Relaxed structures from a DFT study of the reaction O-Hf(NMe2)3* + O → O-Hf(NMe2)2(NMeCH2)* + OH (hydrogen abstraction by a radical; following O-H* + Hf(NMe2)4 → O-Hf(NMe2)3* + HNMe2; the grafted Hf is bonded to two O of the surface) on hydroxylated monoclinic HfO2(-111), with 2.3 terminal OH and 2.3 bridging OH per nm²

They can include metastable forms and reference structures, such as a clean host or a free molecule. Learned potentials proposed many of the starting structures, and made any amorphous part.

A slab (C6H28Hf37N3O78, net moment 1 μB), relaxed in r2SCAN+rVV10 with the first 45 atoms held:
152
Lattice="11.8704 0 0 -4.9449 11.0328 0 0 0 27.5" pbc="T T F"
H 5.751 0.775 6.004
H 0.148 4.439 6
H 6.411 8.122 6.001
O 6.536 0.742 6.556
O 0.933 4.409 6.553
O 7.196 8.091 6.554
H 7.313 2.317 6.789
H 1.708 5.995 6.787
H -3.897 9.674 6.787
O 7.827 3.063 7.194
O 2.221 6.74 7.193
O -3.384 10.418 7.194
O 10.59 0.437 7.717
O 4.985 4.115 7.717
O -0.62 7.793 7.717
O 4.18 0.523 7.891
O -1.425 4.201 7.891
O 4.84 7.878 7.891
O 1.743 1.992 8.309
Hf 9.5 2.307 8.263
O 8.008 5.67 8.308
Hf 3.895 5.984 8.263
O 2.403 9.348 8.307
Hf -1.71 9.662 8.263
Hf 6.26 0.164 8.485
O 8.253 0.694 8.528
Hf 3.756 2.563 8.468
Hf 0.655 3.841 8.484
O 2.648 4.372 8.528
Hf -1.849 6.241 8.467
Hf 6.92 7.519 8.484
O -2.957 8.05 8.527
Hf 4.416 9.918 8.467
Hf 0.508 0.409 8.787
Hf 6.774 4.087 8.787
Hf 1.168 7.764 8.787
O 5.817 2.116 9.188
O 0.213 5.793 9.187
O 6.478 9.47 9.187
O -0.556 2.245 9.378
O 5.71 5.923 9.378
O 0.104 9.6 9.378
O 8.502 3.201 9.728
O 2.897 6.879 9.728
O -2.708 10.556 9.728
O 3.696 2.756 10.43
O -1.909 6.452 10.439
O 4.362 10.117 10.433
O 6.607 0.145 10.789
O 1.006 3.824 10.788
O 7.286 7.508 10.805
O 0.208 0.291 10.94
O 6.473 3.981 10.936
O 0.864 7.663 10.948
Hf 5.493 1.973 11.287
Hf -0.129 5.668 11.317
Hf 6.159 9.328 11.294
Hf -0.269 2.275 11.532
Hf 6.001 5.962 11.537
O 4.222 0.414 11.627
O -1.385 4.082 11.605
O 4.885 7.772 11.609
Hf 0.386 9.638 11.602
O 9.623 1.676 11.664
Hf 8.511 3.488 11.746
O 4.019 5.366 11.664
Hf 2.901 7.18 11.743
O -1.585 9.033 11.698
Hf -2.687 10.843 11.754
Hf 8.359 0.118 11.973
Hf 2.756 3.806 11.96
Hf -2.814 7.449 12.026
O 1.776 1.783 12.349
O 8.037 5.467 12.363
O 2.428 9.16 12.353
O 7.225 1.944 12.5
O 1.631 5.637 12.5
O -3.966 9.306 12.532
O 4.562 3.018 12.827
O 5.21 10.359 12.84
O -1.063 6.639 12.883
O -0.28 2.531 13.562
O 5.981 6.217 13.569
O 0.359 9.898 13.636
O 8.797 3.482 13.893
O 3.206 7.202 13.901
O 2.42 3.683 14.039
O -2.392 10.883 13.982
O -3.163 7.331 14.144
O 3.094 11.028 14.075
Hf 1.468 1.693 14.48
Hf 7.73 5.344 14.487
Hf 2.099 9.043 14.487
O 6.248 8.75 14.726
O 5.597 1.425 14.801
Hf 7.594 1.927 14.796
Hf 4.502 3.259 14.774
O 0.001 5.04 14.793
Hf 1.987 5.604 14.775
Hf -3.658 9.293 14.76
Hf 5.136 10.566 14.799
O 0.228 0.098 14.993
Hf -1.269 3.433 15.031
O 6.516 3.783 15.005
Hf -1.101 6.815 14.962
Hf 4.989 7.155 15.018
O 0.922 7.433 14.997
Hf -0.62 10.929 15.207
O 9.67 1.559 15.419
O 4.062 5.265 15.401
O 3.257 1.774 15.511
O 9.488 5.235 15.534
O -1.517 8.922 15.467
O 3.923 9.017 15.563
O 0.423 2.688 16.093
O 6.675 6.394 16.101
O 1.178 10.092 16.081
H 0.95 3.444 16.47
H 7.188 7.138 16.482
H 1.703 10.832 16.484
O 7.362 1.361 16.747
O 1.768 4.942 16.712
O -3.8 8.771 16.747
H 8.191 1.32 17.232
H 2.608 4.863 17.173
H 1.634 0.36 17.257
N -0.982 6.931 17.311
H 0.499 8.469 17.364
N -1.256 10.816 17.511
Hf -2.063 8.792 17.558
H 1.107 6.865 17.709
H 2.686 1.64 17.842
C 2.491 0.566 17.906
H -0.656 4.935 17.943
H -2.361 5.442 17.895
C 0.251 7.526 17.869
C -1.349 5.767 18.128
H 5.15 1.181 18.191
C 4.769 0.182 18.434
H 0.663 10.523 18.381
H 2.201 0.326 18.937
H 0.15 7.694 18.952
H 7.517 7.872 19.079
H -1.294 6.014 19.196
H 4.396 0.203 19.464
N -2.434 8.574 19.623
C 8.129 8.012 19.972
H 8.242 7.04 20.466
H -0.648 9.206 20.562
H 7.588 8.679 20.652
C -1.635 8.789 20.702
H -1.974 8.541 21.701

A slab (C6H28Hf37N3O78, net moment 1 μB), relaxed in r2SCAN+rVV10 with the first 45 atoms held:
152
Lattice="11.8704 0 0 -4.9449 11.0328 0 0 0 27.5" pbc="T T F"
H 5.751 0.775 6.004
H 0.148 4.439 6
H 6.411 8.122 6.001
O 6.536 0.742 6.556
O 0.933 4.409 6.553
O 7.196 8.091 6.554
H 7.313 2.317 6.789
H 1.708 5.995 6.787
H -3.897 9.674 6.787
O 7.827 3.063 7.194
O 2.221 6.74 7.193
O -3.384 10.418 7.194
O 10.59 0.437 7.717
O 4.985 4.115 7.717
O -0.62 7.793 7.717
O 4.18 0.523 7.891
O -1.425 4.201 7.891
O 4.84 7.878 7.891
O 1.743 1.992 8.309
Hf 9.5 2.307 8.263
O 8.008 5.67 8.308
Hf 3.895 5.984 8.263
O 2.403 9.348 8.307
Hf -1.71 9.662 8.263
Hf 6.26 0.164 8.485
O 8.253 0.694 8.528
Hf 3.756 2.563 8.468
Hf 0.655 3.841 8.484
O 2.648 4.372 8.528
Hf -1.849 6.241 8.467
Hf 6.92 7.519 8.484
O -2.957 8.05 8.527
Hf 4.416 9.918 8.467
Hf 0.508 0.409 8.787
Hf 6.774 4.087 8.787
Hf 1.168 7.764 8.787
O 5.817 2.116 9.188
O 0.213 5.793 9.187
O 6.478 9.47 9.187
O -0.556 2.245 9.378
O 5.71 5.923 9.378
O 0.104 9.6 9.378
O 8.502 3.201 9.728
O 2.897 6.879 9.728
O -2.708 10.556 9.728
O 3.696 2.756 10.43
O -1.909 6.452 10.439
O 4.362 10.117 10.433
O 6.607 0.144 10.788
O 1.006 3.824 10.788
O 7.286 7.508 10.804
O 0.208 0.291 10.94
O 6.473 3.981 10.936
O 0.864 7.663 10.947
Hf 5.493 1.972 11.287
Hf -0.129 5.668 11.318
Hf 6.158 9.329 11.294
Hf -0.269 2.275 11.532
Hf 6.001 5.962 11.537
O 4.222 0.414 11.627
O -1.385 4.082 11.605
O 4.885 7.772 11.608
Hf 0.386 9.638 11.602
O 9.623 1.676 11.664
Hf 8.511 3.488 11.746
O 4.019 5.366 11.664
Hf 2.901 7.181 11.743
O -1.586 9.033 11.698
Hf -2.687 10.843 11.754
Hf 8.359 0.118 11.974
Hf 2.756 3.806 11.96
Hf -2.815 7.45 12.026
O 1.775 1.783 12.348
O 8.037 5.467 12.363
O 2.428 9.16 12.353
O 7.225 1.943 12.5
O 1.631 5.638 12.5
O -3.966 9.306 12.533
O 4.562 3.018 12.826
O 5.21 10.359 12.841
O -1.063 6.64 12.883
O -0.28 2.533 13.561
O 5.981 6.218 13.569
O 0.36 9.897 13.636
O 8.797 3.482 13.893
O 3.206 7.203 13.901
O 2.42 3.683 14.037
O -2.393 10.884 13.981
O -3.164 7.331 14.143
O 3.094 11.027 14.076
Hf 1.468 1.693 14.479
Hf 7.73 5.344 14.487
Hf 2.1 9.043 14.488
O 6.249 8.75 14.729
O 5.598 1.423 14.801
Hf 7.594 1.926 14.797
Hf 4.503 3.258 14.773
O 0.001 5.041 14.793
Hf 1.987 5.604 14.773
Hf -3.656 9.293 14.761
Hf 5.136 10.566 14.8
O 0.229 0.098 14.992
Hf -1.269 3.435 15.031
O 6.516 3.782 15.003
Hf -1.102 6.818 14.96
Hf 4.99 7.156 15.019
O 0.922 7.433 15
Hf -0.621 10.928 15.206
O 9.67 1.56 15.419
O 4.062 5.264 15.399
O 3.258 1.775 15.509
O 9.489 5.238 15.533
O -1.518 8.921 15.463
O 3.922 9.016 15.563
O 0.423 2.689 16.092
O 6.674 6.391 16.1
O 1.175 10.089 16.084
H 0.951 3.445 16.468
H 7.186 7.126 16.497
H 1.701 10.832 16.483
O 7.36 1.357 16.747
O 1.771 4.939 16.711
O -3.794 8.774 16.748
H 1.63 0.371 17.245
H 8.186 1.319 17.238
H 2.613 4.857 17.168
N -0.983 6.933 17.32
H 0.502 8.467 17.396
N -1.263 10.82 17.511
Hf -2.066 8.791 17.565
H 1.114 6.851 17.683
H 2.685 1.647 17.834
C 2.484 0.575 17.897
H -0.682 4.927 17.937
H -2.381 5.457 17.889
C 0.26 7.507 17.873
C -1.365 5.767 18.126
H 5.128 1.198 18.195
C 4.759 0.193 18.432
H 0.662 10.545 18.374
H 2.182 0.335 18.925
H 0.18 7.64 18.963
H -1.315 6.003 19.196
H 7.228 8.16 19.237
H 4.39 0.207 19.465
N -2.607 8.608 19.592
C 7.994 8.287 19.988
H -0.693 9.075 20.356
C -1.687 8.791 20.708
H 7.766 8.136 21.037
H -1.587 7.871 21.296
H -2.04 9.583 21.38

A slab (C6H28Hf37N3O78, net moment 1 μB), relaxed in r2SCAN+rVV10 with the first 45 atoms held:
152
Lattice="11.8704 0 0 -4.9449 11.0328 0 0 0 27.5" pbc="T T F"
H 5.751 0.775 6.004
H 0.148 4.439 6
H 6.411 8.122 6.001
O 6.536 0.742 6.556
O 0.933 4.409 6.553
O 7.196 8.091 6.554
H 7.313 2.317 6.789
H 1.708 5.995 6.787
H -3.897 9.674 6.787
O 7.827 3.063 7.194
O 2.221 6.74 7.193
O -3.384 10.418 7.194
O 10.59 0.437 7.717
O 4.985 4.115 7.717
O -0.62 7.793 7.717
O 4.18 0.523 7.891
O -1.425 4.201 7.891
O 4.84 7.878 7.891
O 1.743 1.992 8.309
Hf 9.5 2.307 8.263
O 8.008 5.67 8.308
Hf 3.895 5.984 8.263
O 2.403 9.348 8.307
Hf -1.71 9.662 8.263
Hf 6.26 0.164 8.485
O 8.253 0.694 8.528
Hf 3.756 2.563 8.468
Hf 0.655 3.841 8.484
O 2.648 4.372 8.528
Hf -1.849 6.241 8.467
Hf 6.92 7.519 8.484
O -2.957 8.05 8.527
Hf 4.416 9.918 8.467
Hf 0.508 0.409 8.787
Hf 6.774 4.087 8.787
Hf 1.168 7.764 8.787
O 5.817 2.116 9.188
O 0.213 5.793 9.187
O 6.478 9.47 9.187
O -0.556 2.245 9.378
O 5.71 5.923 9.378
O 0.104 9.6 9.378
O 8.502 3.201 9.728
O 2.897 6.879 9.728
O -2.708 10.556 9.728
O 3.696 2.758 10.431
O -1.91 6.451 10.438
O 4.363 10.119 10.433
O 6.607 0.146 10.789
O 1.006 3.822 10.788
O 7.285 7.507 10.802
O 0.209 0.293 10.94
O 6.473 3.98 10.936
O 0.864 7.662 10.947
Hf 5.492 1.973 11.288
Hf -0.126 5.665 11.312
Hf 6.158 9.329 11.294
Hf -0.268 2.274 11.533
Hf 6 5.961 11.538
O 4.221 0.414 11.625
O -1.384 4.082 11.607
O 4.886 7.772 11.608
Hf 0.386 9.639 11.601
O 9.624 1.676 11.663
Hf 8.511 3.488 11.746
O 4.021 5.364 11.664
Hf 2.901 7.179 11.744
O -1.585 9.032 11.698
Hf -2.687 10.841 11.755
Hf 8.359 0.12 11.973
Hf 2.756 3.807 11.964
Hf -2.821 7.454 12.019
O 2.431 9.16 12.349
O 1.778 1.781 12.353
O 8.037 5.467 12.363
O 7.225 1.944 12.5
O 1.632 5.637 12.495
O -3.967 9.306 12.53
O 4.562 3.017 12.83
O 5.212 10.358 12.841
O -1.066 6.641 12.874
O -0.28 2.525 13.562
O 5.981 6.218 13.571
O 0.364 9.905 13.632
O 8.797 3.482 13.894
O 3.211 7.201 13.9
O 2.421 3.687 14.043
O -2.389 10.876 13.988
O -3.164 7.333 14.137
O 3.096 11.029 14.074
Hf 1.471 1.69 14.482
Hf 7.73 5.344 14.487
Hf 2.105 9.046 14.478
O 6.254 8.75 14.736
O 5.598 1.423 14.809
Hf 7.594 1.925 14.8
Hf 4.502 3.259 14.778
O 0 5.038 14.776
Hf 1.986 5.607 14.785
Hf -3.649 9.289 14.777
Hf 5.142 10.566 14.8
Hf -1.102 6.819 14.925
O 0.233 0.098 14.998
Hf -1.268 3.435 15.025
O 6.517 3.783 15.005
Hf 4.99 7.155 15.021
O 0.918 7.437 14.961
Hf -0.618 10.922 15.211
O 9.671 1.56 15.42
O 4.061 5.265 15.409
O 3.259 1.773 15.508
O 9.491 5.243 15.531
O -1.501 8.901 15.468
O 3.925 9.017 15.561
O 0.424 2.696 16.093
O 6.679 6.392 16.103
O 1.18 10.081 16.081
H 0.949 3.453 16.469
H 7.192 7.128 16.497
H 1.704 10.817 16.489
O 1.74 4.98 16.722
O 7.363 1.36 16.752
O -3.772 8.782 16.756
H 8.192 1.321 17.236
H 2.563 4.93 17.215
H 0.705 8.241 17.211
H 1.634 0.432 17.257
N -0.91 6.859 17.306
N -1.28 10.822 17.509
Hf -2.035 8.783 17.597
C 2.495 0.608 17.907
H 2.726 1.675 17.855
H -0.634 4.87 17.927
H -2.331 5.416 17.899
C 0.141 7.573 17.851
C -1.31 5.71 18.129
H 5.153 1.119 18.264
H 0.624 10.44 18.371
C 4.748 0.117 18.456
H 0.574 7.247 18.79
H 2.194 0.364 18.934
H -1.24 5.956 19.193
H 7.264 8.353 19.184
H 4.37 0.095 19.485
N -2.554 8.577 19.575
C 7.953 8.361 20.029
H -0.619 8.783 20.379
H 7.854 7.404 20.563
C -1.648 8.616 20.705
H 7.632 9.152 20.724
H -1.67 7.676 21.278
H -1.913 9.423 21.406

A slab (C6H28Hf37N3O78, net moment 1 μB), relaxed in r2SCAN+rVV10 with the first 45 atoms held:
152
Lattice="11.8704 0 0 -4.9449 11.0328 0 0 0 27.5" pbc="T T F"
H 5.751 0.775 6.004
H 0.148 4.439 6
H 6.411 8.122 6.001
O 6.536 0.742 6.556
O 0.933 4.409 6.553
O 7.196 8.091 6.554
H 7.313 2.317 6.789
H 1.708 5.995 6.787
H -3.897 9.674 6.787
O 7.827 3.063 7.194
O 2.221 6.74 7.193
O -3.384 10.418 7.194
O 10.59 0.437 7.717
O 4.985 4.115 7.717
O -0.62 7.793 7.717
O 4.18 0.523 7.891
O -1.425 4.201 7.891
O 4.84 7.878 7.891
O 1.743 1.992 8.309
Hf 9.5 2.307 8.263
O 8.008 5.67 8.308
Hf 3.895 5.984 8.263
O 2.403 9.348 8.307
Hf -1.71 9.662 8.263
Hf 6.26 0.164 8.485
O 8.253 0.694 8.528
Hf 3.756 2.563 8.468
Hf 0.655 3.841 8.484
O 2.648 4.372 8.528
Hf -1.849 6.241 8.467
Hf 6.92 7.519 8.484
O -2.957 8.05 8.527
Hf 4.416 9.918 8.467
Hf 0.508 0.409 8.787
Hf 6.774 4.087 8.787
Hf 1.168 7.764 8.787
O 5.817 2.116 9.188
O 0.213 5.793 9.187
O 6.478 9.47 9.187
O -0.556 2.245 9.378
O 5.71 5.923 9.378
O 0.104 9.6 9.378
O 8.502 3.201 9.728
O 2.897 6.879 9.728
O -2.708 10.556 9.728
O 3.696 2.756 10.43
O -1.91 6.452 10.439
O 4.363 10.117 10.433
O 6.607 0.144 10.789
O 1.006 3.824 10.788
O 7.286 7.508 10.804
O 0.208 0.291 10.94
O 6.474 3.981 10.936
O 0.864 7.663 10.948
Hf 5.493 1.972 11.287
Hf -0.129 5.668 11.318
Hf 6.158 9.328 11.294
Hf -0.269 2.274 11.532
Hf 6.001 5.962 11.537
O 4.222 0.414 11.628
O -1.385 4.082 11.605
O 4.885 7.772 11.609
Hf 0.386 9.638 11.603
O 9.623 1.676 11.664
Hf 8.511 3.488 11.746
O 4.019 5.365 11.664
Hf 2.901 7.18 11.743
O -1.585 9.033 11.698
Hf -2.687 10.843 11.754
Hf 8.359 0.118 11.974
Hf 2.756 3.806 11.96
Hf -2.814 7.45 12.026
O 1.776 1.783 12.349
O 8.037 5.467 12.363
O 2.428 9.16 12.353
O 7.225 1.943 12.499
O 1.631 5.638 12.5
O -3.966 9.306 12.533
O 4.562 3.018 12.826
O 5.21 10.359 12.84
O -1.063 6.639 12.882
O -0.28 2.531 13.561
O 5.981 6.218 13.568
O 0.359 9.896 13.636
O 8.797 3.481 13.892
O 3.206 7.202 13.901
O 2.42 3.683 14.038
O -2.393 10.882 13.982
O -3.162 7.332 14.144
O 3.094 11.028 14.075
Hf 1.468 1.692 14.48
Hf 7.73 5.344 14.486
Hf 2.099 9.043 14.487
O 6.249 8.75 14.727
O 5.597 1.425 14.801
Hf 7.594 1.927 14.796
Hf 4.503 3.259 14.774
O 0.001 5.04 14.792
Hf 1.987 5.604 14.774
Hf -3.658 9.293 14.761
Hf 5.136 10.566 14.799
O 0.228 0.098 14.993
Hf -1.269 3.434 15.031
O 6.516 3.783 15.004
Hf -1.101 6.815 14.962
Hf 4.989 7.155 15.018
O 0.922 7.433 14.997
Hf -0.62 10.93 15.208
O 9.67 1.56 15.419
O 4.062 5.265 15.401
O 3.257 1.775 15.51
O 9.488 5.235 15.533
O -1.517 8.921 15.467
O 3.923 9.017 15.563
O 0.423 2.688 16.092
O 6.675 6.393 16.101
O 1.178 10.092 16.081
H 0.95 3.444 16.469
H 7.188 7.136 16.483
H 1.703 10.833 16.484
O 7.362 1.363 16.747
O 1.768 4.94 16.711
O -3.799 8.77 16.748
H 8.189 1.325 17.235
H 2.607 4.859 17.173
H 1.634 0.361 17.254
N -0.983 6.928 17.311
H 0.492 8.471 17.372
N -1.256 10.816 17.509
Hf -2.062 8.791 17.558
H 1.108 6.867 17.702
H 2.685 1.64 17.839
C 2.49 0.566 17.903
H -0.665 4.931 17.947
H -2.368 5.442 17.89
C 0.249 7.522 17.871
C -1.357 5.766 18.128
H 5.137 1.188 18.2
C 4.766 0.184 18.436
H 0.666 10.533 18.377
H 2.199 0.326 18.934
H 0.151 7.68 18.955
H 7.506 7.933 19.085
H -1.306 6.014 19.195
H 4.393 0.193 19.466
N -2.425 8.58 19.626
C 8.126 8.046 19.977
H 8.217 7.066 20.46
H -0.627 9.176 20.566
H 7.605 8.72 20.667
C -1.621 8.775 20.705
H -1.964 8.53 21.703
